Relaxed structures from a DFT study of these cases:
- the reaction Ni* + 2 Cl* + DME(g) → Ni vacancy + NiCl2(DME)(g) (DME = 1,2-dimethoxyethane) at a top Ni atom (originally bonded to 5 Cl) on NiCl2(10-14)
- a top Ni atom (originally bonded to 5 Cl) carrying 1 DME (DME = 1,2-dimethoxyethane) on NiCl2(10-14)
- the etch reaction NiCl2(s) + DME(g) → NiCl2(DME)(g) (DME = 1,2-dimethoxyethane) of bulk NiCl2 (R-3m)
- the reaction Ni* + 2 Cl* → Ni vacancy + NiCl2(g) at a top Ni atom (originally bonded to 5 Cl) on NiCl2(10-14)
- the reaction Ni* + DME(g) → Ni(DME)* (DME = 1,2-dimethoxyethane) at a top Ni atom (originally bonded to 5 Cl) on NiCl2(10-14)
- the reaction Ni(DME)* + 2 Cl* → Ni vacancy + NiCl2(DME)(g) (DME = 1,2-dimethoxyethane) at a top Ni atom (originally bonded to 5 Cl) on NiCl2(10-14)

They can include metastable forms and reference structures, such as a clean host or a free molecule. Learned potentials proposed many of the starting structures, and made any amorphous part.

A slab (C4Cl48H10Ni24O2, net moment 48 μB), relaxed in r2SCAN+rVV10 with the first 18 atoms held:
88
Lattice="12.4831 0 0 -4.6805 11.5724 0 0 0 27.5" pbc="T T F"
Cl 9.55 1.821 6
Cl 6.689 3.749 6
Cl 3.828 5.678 6
Cl 0.968 7.607 6
Cl -1.893 9.536 6
Cl 7.73 11.464 6
Cl 4.924 1.132 6.312
Cl 2.064 3.06 6.312
Cl -0.797 4.989 6.312
Cl 8.825 6.918 6.312
Cl 5.965 8.847 6.312
Cl 3.104 10.775 6.312
Ni 7.295 1.563 6.384
Ni 4.435 3.492 6.384
Ni 1.574 5.42 6.384
Ni -1.287 7.349 6.384
Ni 8.336 9.278 6.384
Ni 5.475 11.207 6.384
Ni 4.863 1.043 8.718
Cl 7.224 1.456 8.701
Ni 2.001 2.968 8.721
Cl 4.361 3.383 8.698
Ni -0.857 4.895 8.723
Cl 1.501 5.31 8.699
Ni 8.766 6.829 8.718
Cl -1.359 7.241 8.699
Ni 5.907 8.761 8.719
Cl 8.262 9.172 8.7
Ni 3.046 10.69 8.718
Cl 5.405 11.1 8.704
Cl 2.513 0.641 8.761
Cl -0.348 2.565 8.767
Cl 9.276 4.501 8.76
Cl 6.413 6.431 8.753
Cl 3.555 8.359 8.755
Cl 0.695 10.285 8.752
Cl 4.827 0.976 11.108
Cl 1.974 2.915 11.104
Cl -0.895 4.847 11.109
Ni 6.372 6.37 11.141
Cl 8.717 6.775 11.106
Ni 3.514 8.3 11.141
Cl 5.86 8.691 11.109
Ni 0.654 10.225 11.139
Cl 2.997 10.621 11.109
Ni 2.47 0.583 11.154
Cl 9.734 2.135 11.238
Ni -0.385 2.5 11.161
Cl 6.868 4.034 11.176
Ni 9.238 4.444 11.153
Cl 4.008 5.956 11.176
Cl 1.155 7.88 11.177
Cl -1.698 9.805 11.173
Cl 0.147 0.169 11.252
Cl -0.369 2.474 13.528
Ni 6.806 3.932 13.488
Ni 3.947 5.858 13.49
Ni 1.091 7.787 13.49
Ni -1.769 9.713 13.48
Cl 2.466 0.51 13.558
Cl 9.158 4.423 13.559
Cl 6.305 6.295 13.564
Cl 3.457 8.217 13.566
Cl 0.604 10.138 13.565
Cl 5.565 11.341 13.579
Ni 0.036 0.113 13.686
Ni 9.733 2.052 13.65
Cl 7.414 1.766 13.911
Cl 4.547 3.676 13.898
Cl 1.694 5.604 13.916
Cl -1.158 7.524 13.908
Cl 8.482 9.45 13.927
O 10.061 2.152 15.733
H 10.548 4.128 15.755
H 9.554 0.209 15.896
H -2.762 11.441 15.892
O -0.07 0.345 15.986
H -0.682 3.068 16.428
C 10.726 3.249 16.367
C 10.048 0.955 16.51
C -3.544 11.507 16.64
C 11.401 0.481 16.99
H -3.684 10.532 17.114
H 1.418 0.678 17.393
H 9.447 1.129 17.413
H 10.305 3.398 17.365
H 6.559 11.082 17.476
H 11.793 1.165 17.753

A slab (C4Cl48H10Ni24O2, net moment 48 μB), relaxed in r2SCAN+rVV10 with the first 18 atoms held:
88
Lattice="12.4831 0 0 -4.6805 11.5724 0 0 0 27.5" pbc="T T F"
Cl 9.55 1.821 6
Cl 6.689 3.749 6
Cl 3.828 5.678 6
Cl 0.968 7.607 6
Cl -1.893 9.536 6
Cl 7.73 11.464 6
Cl 4.924 1.132 6.312
Cl 2.064 3.06 6.312
Cl -0.797 4.989 6.312
Cl 8.825 6.918 6.312
Cl 5.965 8.847 6.312
Cl 3.104 10.775 6.312
Ni 7.295 1.563 6.384
Ni 4.435 3.492 6.384
Ni 1.574 5.42 6.384
Ni -1.287 7.349 6.384
Ni 8.336 9.278 6.384
Ni 5.475 11.207 6.384
Ni 4.861 1.042 8.719
Cl 7.223 1.456 8.702
Ni 1.997 2.966 8.725
Cl 4.359 3.381 8.7
Ni -0.858 4.889 8.725
Cl 1.499 5.308 8.701
Cl 6.409 6.427 8.748
Ni 8.763 6.823 8.714
Cl -1.361 7.235 8.7
Ni 5.905 8.759 8.718
Cl 8.261 9.168 8.701
Cl 0.696 10.286 8.747
Ni 3.047 10.691 8.718
Cl 5.404 11.1 8.705
Cl 2.509 0.642 8.763
Cl -0.35 2.562 8.775
Cl 9.275 4.492 8.755
Cl 3.553 8.358 8.752
Cl 4.824 0.973 11.109
Cl 1.973 2.912 11.111
Ni 9.234 4.433 11.142
Cl -0.898 4.841 11.112
Ni 6.367 6.364 11.133
Cl 8.712 6.767 11.097
Ni 3.512 8.297 11.137
Cl 5.856 8.688 11.106
Cl -1.695 9.806 11.144
Ni 0.655 10.222 11.13
Cl 2.998 10.621 11.109
Ni 2.465 0.581 11.159
Ni -0.383 2.499 11.181
Cl 6.862 4.025 11.168
Cl 4.004 5.952 11.172
Cl 1.156 7.876 11.169
Cl 0.138 0.175 11.263
Cl 9.74 2.121 11.263
Ni -1.776 9.688 13.44
Ni 6.796 3.931 13.48
Cl 9.149 4.434 13.53
Ni 3.939 5.851 13.484
Ni 1.088 7.777 13.482
Cl 2.466 0.478 13.571
Cl -0.354 2.47 13.564
Cl 6.297 6.289 13.557
Cl 3.451 8.21 13.561
Cl 0.596 10.125 13.555
Ni 0.053 0.099 13.699
Ni 9.733 2.062 13.679
Cl 5.566 11.356 13.669
Cl 8.459 9.401 13.794
Cl 4.537 3.669 13.895
Cl 1.687 5.597 13.916
Cl -1.165 7.507 13.887
Cl 7.416 1.784 13.957
O 10.128 2.215 15.744
H 10.543 4.223 15.707
H -2.909 10.603 15.865
O 0.043 0.108 15.97
H 9.924 0.224 16.111
C 10.208 3.475 16.42
C -3.371 11.32 16.534
H 1.948 0.628 16.646
C 10.345 1.096 16.607
H 9.224 3.744 16.812
C 11.8 0.872 16.944
H -0.165 1.826 17.106
H 10.928 3.418 17.237
H 9.799 1.273 17.54
H -3.528 10.847 17.508
H 11.836 0.308 17.884

A slab (C4Cl48H10Ni24O2, net moment 48 μB), relaxed in r2SCAN+rVV10 with the first 18 atoms held:
88
Lattice="12.4831 0 0 -4.6805 11.5724 0 0 0 27.5" pbc="T T F"
Cl 9.55 1.821 6
Cl 6.689 3.749 6
Cl 3.828 5.678 6
Cl 0.968 7.607 6
Cl -1.893 9.536 6
Cl 7.73 11.464 6
Cl 4.924 1.132 6.312
Cl 2.064 3.06 6.312
Cl -0.797 4.989 6.312
Cl 8.825 6.918 6.312
Cl 5.965 8.847 6.312
Cl 3.104 10.775 6.312
Ni 7.295 1.563 6.384
Ni 4.435 3.492 6.384
Ni 1.574 5.42 6.384
Ni -1.287 7.349 6.384
Ni 8.336 9.278 6.384
Ni 5.475 11.207 6.384
Cl 2.521 0.641 8.748
Ni 4.869 1.047 8.719
Cl 7.226 1.46 8.703
Ni 1.999 2.969 8.716
Cl 4.363 3.385 8.7
Ni -0.859 4.898 8.723
Cl 1.501 5.311 8.701
Ni 8.765 6.825 8.718
Cl -1.361 7.241 8.701
Ni 5.907 8.763 8.719
Cl 8.263 9.169 8.7
Ni 3.049 10.694 8.721
Cl 5.404 11.104 8.703
Cl -0.356 2.571 8.759
Cl 9.275 4.495 8.767
Cl 6.412 6.433 8.754
Cl 3.556 8.363 8.758
Cl 0.698 10.29 8.757
Cl 0.134 0.15 11.149
Ni 2.477 0.577 11.137
Cl 4.824 0.98 11.111
Ni -0.404 2.497 11.148
Cl 1.965 2.9 11.097
Cl -0.895 4.842 11.113
Ni 6.37 6.371 11.142
Cl 8.716 6.771 11.104
Ni 3.513 8.303 11.145
Cl 5.861 8.696 11.111
Ni 0.658 10.228 11.145
Cl 3.002 10.626 11.113
Cl 6.861 4.037 11.173
Ni 9.234 4.43 11.161
Cl 4.007 5.96 11.174
Cl 1.154 7.884 11.176
Cl -1.696 9.806 11.173
Cl 9.734 2.116 11.286
Ni 0.059 0.06 13.465
Cl -0.363 2.408 13.516
Ni 6.797 3.937 13.486
Ni 3.943 5.865 13.489
Ni 1.088 7.794 13.491
Ni -1.768 9.71 13.489
Cl 2.435 0.488 13.558
Cl 9.158 4.443 13.552
Cl 6.301 6.297 13.562
Cl 3.454 8.221 13.565
Cl 0.602 10.144 13.564
Ni 9.714 2.088 13.755
Cl 5.618 11.373 13.798
Cl 7.384 1.77 13.881
Cl 4.534 3.682 13.898
Cl 1.687 5.606 13.894
Cl -1.16 7.523 13.909
Cl 8.468 9.445 13.882
H -0.575 4.12 15.414
H 1.567 3.101 15.611
O 9.785 2.334 15.835
H 9.06 0.441 16.073
H 9.609 4.35 16.205
C -0.822 3.819 16.438
C 10.194 3.505 16.573
C 9.577 1.185 16.67
C 1.317 2.891 16.657
O -0.076 2.685 16.822
H 10.535 0.796 17.017
H 1.816 1.976 16.971
H -0.601 4.679 17.092
H 1.668 3.727 17.276
H 8.951 1.469 17.519
H 9.939 3.329 17.62

A slab (C4Cl48H10Ni24O2, net moment 48 μB), relaxed in r2SCAN+rVV10 with the first 18 atoms held:
88
Lattice="12.4831 0 0 -4.6805 11.5724 0 0 0 27.5" pbc="T T F"
Cl 9.55 1.821 6
Cl 6.689 3.749 6
Cl 3.828 5.678 6
Cl 0.968 7.607 6
Cl -1.893 9.536 6
Cl 7.73 11.464 6
Cl 4.924 1.132 6.312
Cl 2.064 3.06 6.312
Cl -0.797 4.989 6.312
Cl 8.825 6.918 6.312
Cl 5.965 8.847 6.312
Cl 3.104 10.775 6.312
Ni 7.295 1.563 6.384
Ni 4.435 3.492 6.384
Ni 1.574 5.42 6.384
Ni -1.287 7.349 6.384
Ni 8.336 9.278 6.384
Ni 5.475 11.207 6.384
Ni 4.866 1.045 8.718
Cl 7.222 1.456 8.704
Ni 2.005 2.974 8.721
Cl 4.365 3.384 8.702
Ni -0.857 4.899 8.721
Cl 1.505 5.313 8.7
Ni 8.763 6.827 8.718
Cl -1.36 7.241 8.699
Ni 5.904 8.758 8.718
Cl 8.262 9.172 8.699
Ni 3.046 10.688 8.718
Cl 5.401 11.101 8.701
Cl 2.515 0.642 8.758
Cl -0.341 2.572 8.764
Cl 9.274 4.498 8.759
Cl 6.413 6.43 8.759
Cl 3.551 8.356 8.755
Cl 0.693 10.286 8.759
Ni 2.473 0.58 11.145
Cl 4.816 0.976 11.109
Cl 1.972 2.906 11.115
Ni 9.23 4.436 11.145
Cl -0.886 4.848 11.104
Cl 8.723 6.783 11.1
Ni 3.509 8.294 11.141
Cl 5.853 8.701 11.108
Ni 0.655 10.228 11.145
Cl 3.001 10.615 11.109
Cl 0.125 0.165 11.182
Cl 9.78 2.105 11.223
Ni -0.383 2.517 11.161
Cl 6.861 4.066 11.232
Cl 4.005 5.956 11.188
Ni 6.375 6.371 11.153
Cl 1.146 7.884 11.183
Cl -1.703 9.807 11.182
Ni 0.041 0.063 13.493
Cl 7.373 1.681 13.514
Cl 9.221 4.433 13.497
Ni 3.949 5.86 13.499
Ni 1.088 7.784 13.494
Ni -1.774 9.711 13.495
Cl 2.425 0.488 13.57
Ni 9.67 2.048 13.632
Cl -0.397 2.422 13.583
Cl 6.303 6.336 13.562
Cl 3.448 8.222 13.568
Cl 0.597 10.143 13.572
Ni 6.867 3.941 13.654
Cl 1.69 5.602 13.919
Cl -1.163 7.529 13.922
Cl 8.462 9.446 13.907
Cl 5.604 11.363 13.887
Cl 4.554 3.697 13.976
O 9.509 2.323 15.716
H -1.436 3.657 15.785
O 7.283 3.858 15.762
H 8.221 0.801 15.983
H 6.313 2.06 16.008
H 7.277 5.881 15.994
C 10.231 3.335 16.425
C 8.427 1.761 16.452
C 7.128 2.617 16.471
C 6.926 5.008 16.537
H 9.587 4.188 16.644
H 5.842 5.06 16.668
H 10.628 2.908 17.35
H 8.777 1.587 17.474
H 6.851 2.851 17.501
H 7.418 4.959 17.512

A slab (C4Cl48H10Ni24O2, net moment 48 μB), relaxed in r2SCAN+rVV10 with the first 18 atoms held:
88
Lattice="12.4831 0 0 -4.6805 11.5724 0 0 0 27.5" pbc="T T F"
Cl 9.55 1.821 6
Cl 6.689 3.749 6
Cl 3.828 5.678 6
Cl 0.968 7.607 6
Cl -1.893 9.536 6
Cl 7.73 11.464 6
Cl 4.924 1.132 6.312
Cl 2.064 3.06 6.312
Cl -0.797 4.989 6.312
Cl 8.825 6.918 6.312
Cl 5.965 8.847 6.312
Cl 3.104 10.775 6.312
Ni 7.295 1.563 6.384
Ni 4.435 3.492 6.384
Ni 1.574 5.42 6.384
Ni -1.287 7.349 6.384
Ni 8.336 9.278 6.384
Ni 5.475 11.207 6.384
Ni 4.867 1.046 8.716
Cl 7.227 1.458 8.705
Ni 2.004 2.973 8.715
Cl 4.363 3.384 8.701
Ni -0.861 4.901 8.722
Cl 1.503 5.313 8.701
Ni 8.765 6.827 8.719
Cl -1.356 7.243 8.7
Ni 5.907 8.758 8.717
Cl 8.26 9.173 8.701
Ni 3.046 10.69 8.715
Cl 5.404 11.096 8.702
Cl 2.513 0.642 8.752
Cl -0.344 2.574 8.759
Cl 9.273 4.497 8.764
Cl 6.413 6.43 8.757
Cl 3.553 8.358 8.751
Cl 0.695 10.287 8.756
Ni 2.473 0.577 11.138
Cl 4.816 0.975 11.106
Cl 1.97 2.906 11.106
Cl -0.892 4.843 11.107
Ni 6.377 6.364 11.149
Cl 8.723 6.78 11.099
Ni 3.51 8.295 11.136
Cl 5.855 8.698 11.108
Ni 0.652 10.224 11.14
Cl 3.001 10.614 11.105
Cl 0.123 0.164 11.171
Cl 9.772 2.108 11.229
Ni -0.386 2.512 11.152
Cl 6.861 4.056 11.243
Ni 9.223 4.436 11.158
Cl 4.004 5.958 11.17
Cl 1.15 7.878 11.174
Cl -1.704 9.802 11.171
Ni 0.047 0.062 13.484
Cl 7.375 1.689 13.546
Cl 9.194 4.435 13.526
Ni 3.946 5.855 13.478
Ni 1.085 7.785 13.488
Ni -1.775 9.707 13.482
Cl 2.427 0.485 13.562
Ni 9.687 2.065 13.638
Cl -0.379 2.428 13.561
Cl 6.307 6.333 13.552
Cl 3.447 8.215 13.56
Cl 0.6 10.138 13.561
Ni 6.852 3.928 13.676
Cl 4.54 3.688 13.924
Cl 1.687 5.601 13.899
Cl -1.165 7.522 13.907
Cl 8.458 9.444 13.893
Cl 5.612 11.378 13.892
O 9.634 2.376 15.724
H 8.032 1.162 15.837
H -1.207 3.576 15.796
H 6.068 5.654 15.91
O 7.134 3.909 15.968
C 10.387 3.393 16.391
C 8.521 1.892 16.473
H 9.809 4.317 16.467
C 6.295 4.869 16.621
C 7.556 2.956 16.953
H 5.369 4.394 16.959
H 8.894 1.386 17.374
H 6.678 2.434 17.357
H 10.672 3.036 17.385
H 6.827 5.298 17.475
H 8.004 3.527 17.775

A molecule (C4Cl2H10NiO2, net moment 2 μB), relaxed in r2SCAN+rVV10:
19
C4Cl2H10NiO2
Ni -0.642 -0.933 1.132
Cl -1.018 0.371 2.818
Cl -0.738 -2.921 0.284
O 1.214 -0.358 0.482
C 2.272 -1.327 0.543
C 1.048 0.204 -0.825
C -0.146 1.113 -0.747
O -1.26 0.284 -0.396
C -2.472 1.029 -0.204
H 2.314 -1.672 1.572
H 2.054 -2.165 -0.12
H 3.211 -0.841 0.271
H 0.88 -0.601 -1.548
H 1.946 0.767 -1.095
H -0.006 1.879 0.024
H -0.337 1.586 -1.715
H -2.353 1.738 0.616
H -3.243 0.305 0.043
H -2.723 1.54 -1.136

A molecule (C4Cl2H10NiO2, net moment 2 μB), relaxed in r2SCAN+rVV10:
19
C4Cl2H10NiO2
Ni 0.645 -0.691 1.452
Cl -0.168 -2.579 0.705
Cl 1.591 0.332 3.078
O -0.906 0.52 0.866
C -2.235 0.099 1.205
C -0.735 0.78 -0.532
C 0.725 1.115 -0.704
O 1.53 0.008 -0.266
C 1.844 -0.926 -1.314
H -2.474 -0.836 0.697
H -2.244 -0.051 2.281
H -2.937 0.889 0.931
H -1.367 1.625 -0.824
H -1.021 -0.11 -1.104
H 0.959 1.356 -1.742
H 0.996 1.953 -0.06
H 2.454 -0.414 -2.06
H 2.405 -1.733 -0.851
H 0.938 -1.338 -1.759

A molecule (C4Cl2H10NiO2), relaxed in r2SCAN+rVV10:
19
C4Cl2H10NiO2
Ni -0.668 -0.862 1.095
Cl 0.048 -1.845 2.804
Cl -2.634 -1.514 1.433
O 1.128 -0.148 0.634
C 2.37 -0.773 1.016
C 1.148 0.267 -0.734
C -0.136 0.999 -0.96
O -1.177 0.102 -0.566
C -2.48 0.668 -0.809
H 2.284 -1.02 2.067
H 2.523 -1.683 0.431
H 3.175 -0.059 0.836
H 1.225 -0.612 -1.383
H 2.006 0.923 -0.904
H -0.186 1.909 -0.351
H -0.257 1.259 -2.015
H -2.611 1.569 -0.207
H -3.203 -0.083 -0.515
H -2.554 0.901 -1.872

A molecule (C4Cl2H10NiO2), relaxed in r2SCAN+rVV10:
19
C4Cl2H10NiO2
Ni -1.542 -0.028 -0.563
Cl -3.416 -0.446 0.284
Cl -2.224 -0.277 -2.531
O 0.311 0.419 -1.149
C 0.935 -0.105 -2.335
C 1.212 0.446 -0.038
C 0.421 1.028 1.098
O -0.803 0.289 1.224
C -0.719 -0.847 2.106
H 1.248 -1.137 -2.163
H 0.186 -0.067 -3.118
H 1.796 0.522 -2.574
H 2.077 1.07 -0.283
H 1.558 -0.572 0.178
H 0.973 1.001 2.039
H 0.127 2.053 0.872
H -0.479 -0.489 3.108
H -1.702 -1.306 2.084
H 0.039 -1.554 1.76
